Relaxed crystal structures

Sc3RhC4 (C2/m), relaxed in PBE:
{"group": "C2/m", "cell": {"a": 5.62, "b": 12.286, "c": 5.619, "beta": 105.62}, "sites": [["Sc", "4g", 0, 0.1886, 0], ["Sc", "4h", 0, 0.3101, 0.5], ["Sc", "4i", 0.24, 0, 0.7604], ["Rh", "4i", 0.2702, 0, 0.2704], ["C", "8j", 0.0785, 0.1283, 0.418], ["C", "8j", 0.0816, 0.3711, 0.9215]]}

ScBC3 (Pbam), relaxed in PBE:
{"group": "Pbam", "cell": {"a": 6.244, "b": 8.004, "c": 3.562}, "sites": [["Sc", "4g", -0.0034, 0.3, 0], ["C", "4h", 0.9904, 0.0895, 0.5], ["B", "4h", 0.217, 0.163, 0.5], ["C", "4h", 0.2296, 0.8537, 0.5], ["C", "4h", 0.379, 1.0051, 0.5]]}

Sc2B3C5 (Amm2), relaxed in PBE:
{"group": "Amm2", "cell": {"a": 3.496, "b": 8.115, "c": 6.382}, "sites": [["Sc", "4d", 0, 0.2958, 0], ["C", "4e", 0.5, 0.0894, -0.0062], ["B", "4e", 0.5, 0.1533, 0.224], ["C", "4e", 0.5, 0.158, 0.7812], ["C", "2b", 0.5, 0, 0.3845], ["B", "2b", 0.5, 0, 0.6299]]}

Sc3B3C7 (Pm), relaxed in PBE:
{"group": "Pm", "cell": {"a": 6.535, "b": 3.646, "c": 5.012, "beta": 101.85}, "sites": [["Sc", "1a", 0.5, 0, 0], ["Sc", "1a", 0.2358, 0, 0.4195], ["Sc", "1a", 0.7664, 0, 0.5655], ["C", "1b", 0.0684, 0.5, 0.1176], ["C", "1b", 0.9328, 0.5, 0.8487], ["C", "1b", 0.2932, 0.5, 0.105], ["B", "1b", 0.287, 0.5, 0.7771], ["C", "1b", 0.0486, 0.5, 0.6287], ["C", "1b", 0.9487, 0.5, 0.3357], ["C", "1b", 0.7155, 0.5, 0.2138], ["B", "1b", 0.7058, 0.5, 0.8872], ["C", "1b", 0.4964, 0.5, 0.6607], ["B", "1b", 0.5037, 0.5, 0.3424]]}

Sc4B5C11 (Pm), relaxed in PBE:
{"group": "Pm", "cell": {"a": 8.035, "b": 3.533, "c": 6.324, "beta": 90.47}, "sites": [["Sc", "1a", 0.297, 0, 0], ["Sc", "1a", 0.705, 0, 0.002], ["Sc", "1a", 0.8002, 0, 0.4984], ["Sc", "1a", 0.2035, 0, 0.4988], ["C", "1b", 0.0873, 0.5, 0.9922], ["C", "1b", 0.9063, 0.5, 0.9919], ["B", "1b", 0.1551, 0.5, 0.2216], ["B", "1b", 0.8482, 0.5, 0.2251], ["C", "1b", 0.1575, 0.5, 0.7809], ["C", "1b", 0.8373, 0.5, 0.776], ["C", "1b", 0.0023, 0.5, 0.3822], ["B", "1b", 0.999, 0.5, 0.6271], ["C", "1b", 0.5904, 0.5, 0.5019], ["C", "1b", 0.4111, 0.5, 0.4938], ["C", "1b", 0.6547, 0.5, 0.722], ["B", "1b", 0.3469, 0.5, 0.7234], ["C", "1b", 0.662, 0.5, 0.2877], ["C", "1b", 0.3453, 0.5, 0.2769], ["C", "1b", 0.5084, 0.5, 0.8766], ["B", "1b", 0.5069, 0.5, 0.1289]]}
